Relaxed structures: amorphous Ge36As13Se28Te23

A learned potential made each cell by melting and quenching, and DFT then relaxed it at 0 K.

A cell of the glass, with its volume free (As12Ge35Se27Te22), relaxed in r2SCAN+rVV10:
96
Lattice="14.1883 0 0 0 14.1883 0 0 0 14.1883" pbc="T T T"
Ge 0.606 13.679 0.012
Se 6.22 6.734 0.06
Ge 0.64 7.161 0.06
Se 9.956 9.165 0.523
As 1.965 11.791 0.562
Ge 1.356 3.217 0.841
Te 2.967 7.885 0.887
Te 12.316 3.94 1.01
Ge 7.112 11.732 1.126
Te 4.173 3.613 1.194
Ge 12.099 9.302 1.53
Se 5.001 10.843 1.833
As 7.181 14.123 1.784
Ge 13.668 6.029 1.901
Ge 9.993 5.329 2.06
Ge 8.753 10.268 2.223
As 3.081 13.307 2.193
Te 0.916 0.86 2.259
Ge 3.516 5.879 2.548
Te 12.349 11.689 2.538
Te 7.992 3.625 2.599
Se 11.106 0.951 2.672
As 12.514 7.678 3.34
Se 7.598 8.455 3.295
Ge 9.156 13.825 3.275
Te 1.197 4.742 3.351
Se 0.409 8.756 3.932
Ge 5.783 9.898 3.896
As 10.084 11.563 3.859
Se 11.768 4.563 4.485
Ge 5.22 6.459 4.494
Te 2.515 12.131 4.507
Ge 10.986 2.319 4.628
Ge 8.651 2.683 4.92
Se 4.041 8.64 4.892
Te 2.768 1.796 5.078
Se 8.06 0.422 5.315
Ge 5.034 3.18 5.295
As 4.352 13.871 5.295
Ge 9.92 6.064 5.441
Se 6.641 11.531 5.362
Se 13.706 13.806 5.709
Se 3.685 5.195 6.032
Ge 8.511 9.965 6.071
Ge 13.985 8.985 6.238
Se 11.783 9.935 6.251
Ge 12.346 1.381 6.419
Te 8.499 4.254 6.953
As 13.805 3.228 7.105
Se 13.901 6.787 7.114
Te 7.008 7.824 7.202
Ge 11.525 6.434 7.435
Te 1.363 10.531 7.587
Ge 4.85 9.498 7.744
Ge 0.931 13.557 7.736
As 4.017 0.105 7.763
Te 5.712 2.167 7.781
Se 8.921 11.22 8.248
Ge 4.894 5.662 8.286
Te 10.814 0.466 8.362
Se 3.203 7.571 8.355
Ge 10.974 10.107 8.508
Te 12.249 4.324 8.933
Te 0.782 1.896 8.978
As 5.315 12.721 9.312
Ge 13.127 13.609 9.368
Ge 9.979 2.835 9.513
Te 10.712 7.73 9.601
Ge 14.107 9.296 9.628
Ge 7.736 8.448 9.757
Se 3.169 4.428 9.952
Se 12.356 11.166 10.17
Se 6.873 0.225 10.399
Se 5.449 9.573 10.44
Te 7.101 5.895 10.498
Se 3.298 12.757 10.499
As 4.574 2.43 10.568
Ge 3.513 8.226 10.679
Ge 13.119 0.466 11.641
Te 1.622 9.736 11.655
Ge 3.262 5.979 11.823
Te 11.077 2.085 12.035
As 6.209 3.126 12.084
Te 1.295 1.289 12.381
Se 0.903 5.724 12.353
Ge 11.728 4.7 12.607
As 8.049 6.924 12.71
Ge 6.774 13.727 12.67
Ge 3.924 11.733 12.859
Se 7.356 11.418 12.972
Ge 5.022 4.906 13.211
Se 12.66 13.053 13.381
Te 9.156 4.707 13.572
Se 4.645 14.032 13.619
Se 13.367 8.972 13.715
Se 8.357 0.701 14.029

A cell of the glass, with its volume free (As14Ge36Se28Te23), relaxed in r2SCAN+rVV10:
101
Lattice="14.4455 0 0 0 14.4455 0 0 0 14.4455" pbc="T T T"
Te 1.354 7.044 0.088
Te 13.464 2.151 0.301
Ge 7.585 3.499 0.298
Ge 1.691 4.164 0.45
Ge 1.172 12.816 0.966
Ge 9.821 0.82 1.127
Ge 10.293 8.577 1.097
Te 8.251 10.292 1.132
As 12.093 10.219 1.223
As 12.841 4.429 1.547
Te 4.081 4.674 1.803
Ge 10.437 12.005 1.901
As 7.787 14.263 1.918
Te 4.295 8.93 1.976
Se 13.657 12.991 2.308
Se 7.639 3.814 2.642
Ge 2.37 6.735 2.589
Ge 13.714 0.896 2.659
Se 0.573 4.5 2.709
Te 3.065 12.505 2.701
As 6.357 7.547 2.943
Ge 11.333 1.394 3.039
As 10.018 6.991 3.004
Ge 6.977 1.625 3.334
Se 11.327 3.789 3.313
Se 4.575 1.487 3.368
Ge 12.711 9.397 3.441
Se 12.346 7.034 3.513
As 7.274 9.803 3.556
Te 0.756 9.906 3.742
Ge 8.948 13.028 3.868
Se 1.077 1.327 4.238
Ge 9.229 8.744 4.607
Ge 1.666 13.438 4.737
Se 10.586 0.198 4.895
Se 4.07 5.138 5.136
Ge 1.749 7.695 5.085
Ge 5.287 7.168 5.228
Te 11.102 10.422 5.2
Se 3.782 9.013 5.471
Ge 4.868 0.709 5.578
Ge 13.204 3.403 5.84
Te 7.455 0.981 5.855
Se 14.193 12.671 6.114
Te 3.857 12.83 6.161
Se 0.928 4.631 6.596
As 8.682 8.197 6.987
Se 3.409 1.812 7.182
Se 7.304 4.637 7.211
Te 7.217 10.38 7.196
Te 11.679 5.155 7.291
As 6.601 6.934 7.319
Te 14.253 8.572 7.274
Ge 3.414 4.582 7.507
Se 12.491 1.575 7.612
As 14.398 14.367 7.796
Ge 14.015 6.026 7.989
Se 11.322 11.938 8.222
Te 6.619 14.003 8.468
Ge 5.153 1.694 8.903
Te 3.149 7.085 8.981
Ge 5.998 4.059 9.189
Ge 12.978 13.124 9.412
Se 11.393 8.325 9.5
Ge 13.616 9.191 9.728
Ge 7.778 10.665 9.743
Ge 13.047 2.223 9.938
Ge 9.725 12.117 10.03
Ge 8.929 0.112 10.112
Te 1.186 2.268 10.145
Ge 0.931 6.151 10.085
Te 2.377 12.016 10.176
Ge 5.184 6.156 10.525
Ge 14.303 11.427 10.551
Se 7.913 8.493 10.784
Te 7.844 3.132 10.876
As 6.066 12.07 10.947
Se 4.192 1.133 11.045
Te 12.035 0.246 11.293
Te 12.526 4.374 11.277
Se 0.227 7.94 11.466
Ge 10.191 8.82 11.486
As 0.734 4.326 11.743
Se 3.914 4.597 12.044
Ge 6.365 1.292 12.065
Se 10.444 11.081 12.12
Se 4.019 9.248 12.169
As 7.664 13.615 12.169
Ge 2.569 12.479 12.743
As 5.943 10.498 12.938
Se 13.667 11.278 12.856
Te 10.685 7.105 13.422
Te 1.568 0.293 13.663
Ge 4.899 5.614 13.945
Se 7.264 5.737 13.877
Se 9.665 2.613 13.961
As 1.264 10.797 13.989
Ge 3.861 7.816 14.066
Te 4.783 12.605 14.11
Se 5.749 2.069 14.276
Se 10.773 13.429 14.407

A cell of the glass, with its volume free (As12Ge36Se28Te23), relaxed in r2SCAN+rVV10:
99
Lattice="14.3391 0 0 0 14.3391 0 0 0 14.3391" pbc="T T T"
Te 10.891 1.943 0.293
Se 8.719 4.924 0.261
Se 12.633 12.604 0.546
Se 12.731 5.759 0.561
Se 7.401 11.795 0.67
Ge 6.789 6.162 0.844
Se 1.982 13.208 0.774
As 4.155 3.121 1.02
Ge 1.786 10.804 1.086
As 6.445 2.191 1.542
Ge 6.354 9.868 1.506
Ge 10.603 5.616 1.653
Se 0.118 2.171 1.938
Ge 3.909 9.845 2.028
Te 5.073 0.119 2.361
Se 10.242 7.817 2.466
Ge 1.212 0.149 2.652
Ge 12.118 1.561 2.694
Se 0.319 9.827 2.68
Ge 13.092 11.627 2.694
Ge 7.091 12.918 2.753
Ge 4.141 4.344 3.159
Ge 11.011 3.856 3.303
Te 2.004 5.862 3.304
Ge 3.874 7.689 3.349
Te 9.45 13.885 3.297
Te 6.16 6.145 3.476
Se 7.206 9.487 3.736
Te 8.479 3.607 4.055
Te 3.789 11.452 4.085
Se 14.127 13.3 4.088
Te 11.16 11.169 4.434
Ge 2.569 1.298 4.547
Ge 11.006 7.356 4.686
As 6.364 11.514 4.66
Se 12.268 5.337 4.827
Se 4.387 2.845 4.995
Te 0.427 2.745 5.072
Te 12.66 9.123 5.588
Se 3.493 7.806 5.731
Ge 9.008 13.865 5.929
Te 8.864 7.317 6.167
Se 6.851 0.471 6.352
Ge 9.24 4.686 6.41
Te 2.959 13.901 6.537
Te 10.516 1.475 6.902
As 4.926 9.302 6.972
Se 1.187 10.441 7.066
Te 9.057 11.5 7.111
As 1.089 3.026 7.573
Ge 0.848 7.335 7.747
Se 13.198 13.51 7.727
Ge 11.629 4.626 7.792
Ge 8.083 1.876 7.86
Te 7.125 4.286 7.944
Te 2.691 5.074 7.939
Ge 1.044 12.532 8.329
Ge 2.632 1.311 8.472
Te 5.978 7.493 8.533
Ge 3.06 9.942 8.502
Ge 8.268 8.934 8.731
Te 12.676 6.952 8.991
Ge 13.278 3.175 9.055
Se 5.628 12.449 9.103
As 4.87 2.03 9.156
Ge 10.396 12.609 9.345
Ge 13.469 0.748 9.526
As 11.917 10.513 9.619
Se 1.936 8.297 9.878
Se 10.825 3.575 10.122
Te 8.383 0.774 10.222
Ge 7.008 10.577 10.34
As 3.606 11.658 10.278
Se 1.392 0.544 10.362
Ge 5.876 0.182 10.453
Ge 2.461 4.975 10.601
Ge 0.12 4.286 10.931
Se 8.992 7.936 10.889
As 13.364 11.879 11.034
Ge 4.042 3.154 11.162
Ge 3.911 7.022 11.204
Ge 10.403 9.792 11.358
As 13.243 6.34 11.478
Se 8.895 11.783 11.478
Te 12.164 14.173 11.612
As 11.093 5.165 11.904
Se 5.863 4.53 11.973
Te 4.946 10.18 12.034
Se 3.482 1.472 12.812
Se 0.098 2.961 12.904
As 5.273 14.219 12.878
Se 1.071 10.026 13.294
Ge 13.143 10.899 13.282
Se 11.432 9.241 13.43
Te 7.363 1.302 13.578
Ge 12.318 3.815 13.567
Te 2.867 6.765 13.804
Ge 4.826 5.115 14.065
Se 7.206 8.326 14.275

A cell of the glass, with its volume free (As14Ge36Se28Te23), relaxed in r2SCAN+rVV10:
101
Lattice="14.4336 0 0 0 14.4336 0 0 0 14.4336" pbc="T T T"
Te 0.41 13.776 0.294
Se 2.841 4.9 0.622
Se 13.524 3.087 1.027
Te 5.196 12.762 0.952
Se 10.893 0.252 1.131
Te 10.796 5.489 1.399
As 0.079 7.784 1.377
Te 3.957 9.121 1.35
Se 11.915 11.079 1.434
Ge 7.469 11.583 1.425
Ge 2.388 7.051 1.606
Te 6.511 6.018 1.781
Ge 9.034 13.407 2.338
Ge 8.804 7.3 2.457
Se 7.641 0.851 2.832
Ge 13.241 1.34 2.826
Te 3.852 1.87 2.758
Ge 9.48 3.555 2.826
Te 0.537 9.723 3.046
Ge 5.462 14.3 3.011
Ge 5.584 8.092 3.116
Te 7.431 9.979 3.514
Se 1.465 13.093 3.752
Se 2.496 6.211 3.905
Se 11.54 2.849 4.087
Se 11.084 8.526 4.233
Te 10.855 13.027 4.236
Ge 2.256 0.76 4.484
Te 8.776 5.401 4.721
Se 0.625 2.485 4.791
Ge 1.565 8.187 4.954
Se 5.267 13.056 5.028
Ge 13.017 9.712 5.208
Ge 4.76 7.217 5.415
Ge 11.008 6.545 5.529
As 13.35 5.722 5.55
Ge 10.837 1.123 5.794
Ge 0.763 11.929 5.826
Se 3.427 9.213 5.984
Se 8.412 1.708 6.17
Ge 3.745 14.39 6.295
As 14.176 7.819 6.56
Te 13.32 13.683 6.625
Se 8.275 12.083 6.827
Ge 10.694 12.539 6.977
Ge 9.4 9.303 7.114
Ge 0.056 1.648 7.162
Se 6.745 8.03 7.267
As 5.245 1.586 7.401
Te 4.538 4.825 7.47
Se 2.563 12.706 7.526
Se 11.765 10.423 7.582
Se 12.27 2.688 7.679
Ge 8.022 5.811 7.789
Se 10.362 6.995 7.835
As 12.97 5.005 7.896
Se 5.485 11.21 8.102
Ge 8.632 1.153 8.433
Te 1.01 4.304 8.486
As 3.665 2.754 8.882
As 7.628 11.769 9.123
Ge 3.235 6.545 9.205
Te 10.543 13.981 9.211
Te 1.816 9.668 9.315
Te 6.345 0.335 9.39
Ge 5.578 7.586 9.429
Se 8.951 9.68 9.618
Ge 1.766 14.163 9.554
Te 9.501 3.241 9.765
Ge 4.097 10.682 9.97
Ge 11.188 10.901 10.102
Se 14.139 13.001 10.166
Se 7.614 6.475 10.311
Se 12.729 8.931 10.462
Ge 5.095 3.249 10.818
As 14.166 3.856 10.787
Ge 7.404 4.136 10.976
Se 5.527 9.248 11.202
Ge 0.926 11.245 11.341
Se 4.066 5.432 11.465
Te 3.349 12.676 11.498
As 0.412 6.149 11.6
Te 11.132 5.533 11.793
Te 12.192 1.151 11.992
As 1.451 2.542 12.069
Te 9.794 11.841 12.707
Se 4.747 2.004 12.841
Ge 2.073 4.808 12.817
Ge 12.873 8.704 12.798
Se 8.217 0.788 12.925
As 7.49 4.563 13.399
As 13.083 6.296 13.353
As 7.568 10.591 13.603
Ge 14.183 1.632 13.709
Ge 10.292 1.728 13.665
Ge 9.921 4.249 13.718
Te 0.708 9.546 13.742
Ge 11.048 9.904 13.995
Te 8.893 8.388 14.095
As 6.745 2.303 14.153
Ge 12.303 12.929 14.151

A cell of the glass, with its volume free (As12Ge36Se28Te23), relaxed in r2SCAN+rVV10:
99
Lattice="14.4453 0 0 0 14.4453 0 0 0 14.4453" pbc="T T T"
Ge 11.461 12.79 0.106
Te 13.238 0.643 0.269
Se 0.15 5.299 0.32
As 9.598 5.761 0.418
Ge 7.416 8.877 0.391
Se 5.331 10.024 0.444
As 11.641 7.056 1.07
Ge 1.5 10.919 1.091
Se 2.476 2.389 1.329
As 10.021 3.497 1.296
Ge 1.22 7.217 1.266
Se 3.239 6.178 1.837
Te 13.438 11.292 1.883
As 8.164 7.783 2.523
Te 10.56 9.053 2.482
Te 12.299 3.632 2.582
Te 6.372 5.141 2.553
Se 10.631 13.551 2.742
As 4.347 1.874 2.761
Ge 5.272 10.43 2.768
Ge 13.141 13.857 2.811
Se 2.796 10.634 3.076
Ge 8.447 3.747 3.251
Te 14.174 7.76 3.349
Se 6.629 12.35 3.4
As 3.815 14.045 3.414
Te 7.596 1.324 3.599
Ge 3.957 7.468 3.782
Te 1.391 0.099 4.186
As 6.603 8.79 4.191
Ge 9.995 0.673 4.47
Se 1.232 3.789 4.507
Ge 3.542 3.189 4.672
Ge 4.797 5.299 4.743
Ge 11.209 2.887 4.822
Ge 7.769 10.881 4.902
As 1.682 7.583 5.004
As 10.218 11.29 5.042
Se 9.493 4.49 5.24
Se 14.251 11.018 5.879
Se 3.899 10.59 5.975
Ge 1.065 5.486 6.147
Te 5.49 14.363 6.243
Ge 1.682 9.691 6.365
Se 13.152 5.526 6.457
Te 10.149 13.503 6.545
As 12.899 3.116 6.641
Se 10.467 9.481 6.639
Se 6.095 5.545 6.718
Ge 1.521 13.942 6.713
Ge 4.023 2.077 6.802
Ge 3.6 12.717 7.03
Se 7.048 11.218 7.239
As 14.221 12.57 7.756
Se 7.802 2.366 7.889
Ge 5.738 3.495 7.909
Se 2.436 5.312 8.02
Se 2.144 1.385 8.085
Ge 8.709 9.827 8.197
Ge 7.319 0.018 8.383
Te 11.048 3.391 8.487
Se 1.59 9.215 8.716
Ge 4.206 9.638 8.946
Te 7.557 7.699 9.192
Se 3.708 12.193 9.36
Se 11.805 7.35 9.507
Ge 12.782 5.139 9.554
Ge 1.23 11.529 9.711
Te 13.534 1.066 9.801
Ge 0.902 4.415 9.881
Se 9.753 14.32 9.944
Se 9.91 10.771 10.013
Se 5.156 4.251 10.11
Te 5.941 0.361 10.906
As 1.254 0.384 11.146
Te 1.239 6.734 11.239
Ge 10.151 7.789 11.225
Ge 6.599 8.985 11.285
Ge 11.659 0.169 11.432
Te 9.086 3.272 11.374
Se 4.272 9.285 11.397
Ge 6.47 2.904 11.579
Ge 8.206 13.599 11.632
Ge 8.179 11.01 11.668
Se 12.379 4.433 12.026
Te 12.564 12.136 12.016
Ge 10.097 5.523 12.414
Te 1.616 2.596 12.463
Ge 13.729 6.299 12.808
Te 6.939 7.058 13.028
Ge 0.227 13.561 13.025
Ge 10.866 1.787 13.292
Se 12.122 8.076 13.312
Ge 3.66 1.455 13.856
Te 5.665 3.383 13.913
Te 9.349 10.472 13.953
Te 8.986 14.399 13.985
Se 1.417 8.974 14.116
Te 2.515 12.839 14.114

A cell of the glass, with its volume free (As14Ge36Se28Te23), relaxed in r2SCAN+rVV10:
101
Lattice="14.3748 0 0 0 14.3748 0 0 0 14.3748" pbc="T T T"
Se 8.218 1.674 0.14
Ge 3.758 6.193 0.334
Te 7.798 11.869 0.451
Se 4.539 3.963 0.577
Ge 9.352 5.855 1.064
Te 1.202 6.214 1.078
Te 9.485 8.444 1.078
As 1.552 1.888 1.307
Se 5.277 7.703 1.391
Se 12.243 11.31 1.855
As 0.589 14.052 1.995
Se 5.348 1.242 2.066
Te 3.81 11.475 2.164
Se 7.766 4.774 2.439
Te 11.576 5.308 2.411
Se 12.829 0.614 2.519
As 6.307 11.785 2.682
Ge 3.253 1.732 3.071
Ge 3.848 8.933 3.088
As 11.292 13.139 3.077
Ge 10.892 7.832 3.234
Te 0.863 8.941 3.226
Ge 12.68 9.609 3.48
Ge 7.11 7.216 3.621
Ge 6.29 14.088 3.585
Se 8.486 0.557 3.916
Te 0.336 3.796 3.987
Ge 9.494 4.394 4.281
Te 1.931 14.163 4.318
Te 9.097 10.829 4.584
Te 3.374 5.757 4.708
As 0.827 11.123 4.892
Ge 3.914 3.234 4.955
Se 5.387 8.959 5.081
As 6.385 3.321 5.273
Ge 5.95 5.753 5.285
Te 9.454 6.984 5.293
Ge 6.487 11.146 5.293
As 12.174 12.921 5.429
Se 4.97 14.219 5.601
Ge 0.217 1.62 5.68
As 12.915 10.598 5.729
Se 13.749 7.369 6.131
Ge 8.627 0.01 6.223
Ge 14.318 5.112 6.182
As 10.016 12.319 6.489
Se 2.572 2.229 6.803
Se 2.202 10.84 6.884
Te 12.383 3.711 7.27
As 6.511 14.13 7.43
Se 9.32 1.926 7.463
Ge 6.232 6.466 7.595
Ge 7.156 3.095 7.672
Ge 1.955 4.414 7.687
Te 6.647 11.556 8.071
Se 8.22 5.205 8.17
Ge 12.712 6.78 8.423
Se 0.287 14.131 8.416
Te 10.617 8.492 8.528
Ge 6.545 8.641 8.814
Ge 1.127 11.871 8.788
Te 4.21 5.199 8.988
Ge 9.564 11.233 8.956
Ge 5.07 2.6 9.128
Se 4.178 8.776 9.505
As 13.499 10.571 9.526
Se 11.086 13.241 9.549
As 3.855 14.276 9.533
Te 0.496 8.317 9.635
Ge 12.674 3.407 9.928
Ge 1.612 0.843 10.107
Te 1.05 3.489 10.064
Te 2.902 12.089 10.669
Se 9.572 2.332 10.873
Se 12.027 5.547 10.874
Te 7.389 7.142 10.872
Ge 10.193 7.971 11.155
Se 7.445 13.694 11.204
Ge 11.843 1.357 11.346
Ge 5.308 0.269 11.575
Se 5.742 2.668 11.609
Ge 11.281 12.158 11.653
Te 9.277 10.541 11.822
Ge 4.296 8.524 11.861
As 13.606 11.323 11.947
Se 3.852 6.232 12.284
Ge 0.483 7.899 12.293
Te 0.545 0.421 12.462
Se 6.543 8.867 12.62
Ge 3.527 3.41 12.741
As 0.529 5.529 13.045
Ge 9.667 2.969 13.104
Se 8.895 5.208 13.213
Te 12.73 9.156 13.16
Te 2.321 9.57 13.235
Ge 12.339 5.44 13.324
Se 10.84 13.787 13.374
Ge 8.421 13.946 13.406
Se 4.387 13.697 13.539
Se 12.043 2.875 13.599
Ge 2.783 1.164 13.654
